Relaxed crystal structures

NaTa3N4 (P63/mmc), relaxed in r2SCAN:
{"group": "P6_3/mmc", "cell": {"a": 3.079, "c": 21.887}, "sites": [["Na", "2a", 0, 0, 0], ["N", "4f", "1/3", "2/3", 0.0783], ["Ta", "4f", "1/3", "2/3", 0.6271], ["N", "4e", 0, 0, 0.1893], ["Ta", "2c", "1/3", "2/3", 0.25]]}

CsTa6Si6N15F (P-6), relaxed in r2SCAN:
{"group": "P-6", "cell": {"a": 5.1, "c": 16.664}, "sites": [["Cs", "1a", 0, 0, 0], ["F", "1c", "1/3", "2/3", 0], ["Ta", "2g", 0, 0, 0.4142], ["Ta", "2h", "1/3", "2/3", 0.4143], ["Ta", "2i", "2/3", "1/3", 0.4143], ["Si", "6l", 0.3336, -0.0003, 0.2349], ["N", "3k", 0.3333, 0, 0.5], ["N", "6l", 0.3335, -0.0002, 0.3392], ["N", "6l", 0.6675, 0.0005, 0.2062]]}

HfTa2N2Se2 (P-3m1), relaxed in r2SCAN:
{"group": "P-3m1", "cell": {"a": 3.227, "c": 12.179}, "sites": [["Hf", "1a", 0, 0, 0], ["Ta", "2d", "1/3", "2/3", 0.7897], ["N", "2d", "1/3", "2/3", 0.101], ["Se", "2d", "1/3", "2/3", 0.3541]]}

CsTa13Nb8Si14N42 (P-6), relaxed in r2SCAN:
{"group": "P-6", "cell": {"a": 7.791, "c": 18.753}, "sites": [["Cs", "1a", 0, 0, 0], ["Nb", "2g", 0, 0, 0.3471], ["Nb", "6l", 0.2861, 0.8565, 0.3468], ["Ta", "6l", 0.7146, 0.1422, 0.3462], ["Ta", "1b", 0, 0, 0.5], ["Ta", "3k", 0.2857, 0.8571, 0.5], ["Ta", "3k", 0.7141, 0.1433, 0.5], ["Si", "2h", "1/3", "2/3", 0.1876], ["Si", "6l", 0.1914, 0.2389, 0.1887], ["Si", "6l", 0.4767, 0.0956, 0.1876], ["N", "2h", "1/3", "2/3", 0.4256], ["N", "6l", 0.1927, 0.2386, 0.4252], ["N", "6l", 0.4778, 0.0972, 0.4246], ["N", "2h", "1/3", "2/3", 0.2793], ["N", "6l", 0.1928, 0.2381, 0.2799], ["N", "6l", 0.4773, 0.0972, 0.2795], ["N", "2i", "2/3", "1/3", 0.1603], ["N", "6l", 0.81, 0.7629, 0.1603], ["N", "6l", 0.5242, 0.9051, 0.1606]]}

CsTa14Si14N35 (P-3), relaxed in r2SCAN:
{"group": "P-3", "cell": {"a": 7.79, "c": 15.872}, "sites": [["Cs", "1a", 0, 0, 0], ["Ta", "2d", "1/3", "2/3", 0.4124], ["Ta", "6g", 0.1908, 0.2385, 0.4129], ["Ta", "6g", 0.4763, 0.0952, 0.4126], ["Si", "2c", 0, 0, 0.226], ["Si", "6g", 0.2857, 0.8568, 0.2237], ["Si", "6g", 0.7138, 0.1428, 0.2239], ["N", "1b", 0, 0, 0.5], ["N", "6g", 0.2859, 0.857, 0.5], ["N", "2c", 0, 0, 0.3332], ["N", "6g", 0.2856, 0.8574, 0.332], ["N", "6g", 0.7147, 0.1428, 0.3321], ["N", "2d", "1/3", "2/3", 0.8082], ["N", "6g", 0.8105, 0.7631, 0.1912], ["N", "6g", 0.5239, 0.9049, 0.1915]]}

CsTa14Si14N35 (P3), relaxed in r2SCAN:
{"group": "P3", "cell": {"a": 7.828, "c": 15.761}, "sites": [["Cs", "1a", 0, 0, 0.0046], ["Ta", "1a", 0, 0, 0.4128], ["Ta", "3d", 0.2841, 0.8578, 0.4118], ["Ta", "3d", 0.7167, 0.1461, 0.412], ["Ta", "1c", "2/3", "1/3", 0.5831], ["Ta", "3d", 0.7855, 0.7599, 0.5863], ["Ta", "3d", 0.5096, 0.8903, 0.5884], ["Si", "1b", "1/3", "2/3", 0.2222], ["Si", "3d", 0.1913, 0.2388, 0.2241], ["Si", "3d", 0.4768, 0.0955, 0.2223], ["Si", "1a", 0, 0, 0.7707], ["Si", "3d", 0.2855, 0.8559, 0.7814], ["Si", "3d", 0.715, 0.1444, 0.7723], ["N", "1c", "2/3", "1/3", 0.19], ["N", "3d", 0.8102, 0.7631, 0.19], ["N", "3d", 0.5245, 0.905, 0.1903], ["N", "1b", "1/3", "2/3", 0.3313], ["N", "3d", 0.1911, 0.2373, 0.3326], ["N", "3d", 0.4762, 0.0948, 0.3314], ["N", "1b", "1/3", "2/3", 0.493], ["N", "3d", 0.1951, 0.2364, 0.5022], ["N", "3d", 0.4768, 0.0912, 0.4996], ["N", "1a", 0, 0, 0.6609], ["N", "3d", 0.2832, 0.8564, 0.6741], ["N", "3d", 0.718, 0.1481, 0.6611], ["N", "1b", "1/3", "2/3", 0.815], ["N", "3d", 0.1913, 0.2338, 0.8072], ["N", "3d", 0.4788, 0.0974, 0.8065]]}
